Relaxed crystal structures

Ba3Si4 (Immm), relaxed in PBE:
{"group": "Immm", "cell": {"a": 5.073, "b": 19.247, "c": 4.095}, "sites": [["Ba", "2a", 0, 0, 0], ["Ba", "4h", 0, 0.1833, 0.5], ["Si", "4g", 0, 0.4372, 0], ["Si", "4h", 0, 0.3694, 0.5]]}

BaSi (Pnma), relaxed in PBE:
{"group": "Pnma", "cell": {"a": 9.363, "b": 4.133, "c": 6.453}, "sites": [["Ba", "4c", 0.1803, 0.25, 0.1008], ["Si", "4c", 0.0248, 0.25, 0.6027]]}

Ba5Si3 (I4/mcm), relaxed in PBE:
{"group": "I4/mcm", "cell": {"a": 8.463, "c": 16.684}, "sites": [["Ba", "4c", 0, 0, 0], ["Ba", "16l", 0.1827, 0.6827, 0.1426], ["Si", "4a", 0, 0, 0.25], ["Si", "8h", 0.3985, 0.8985, 0]]}

BaSi (I41/amd), relaxed in PBE:
{"group": "I4_1/amd", "origin": 2, "cell": {"a": 4.56, "c": 24.682}, "sites": [["Ba", "8e", 0, 0.25, 0.1802], ["Si", "8e", 0, 0.25, 0.0267]]}
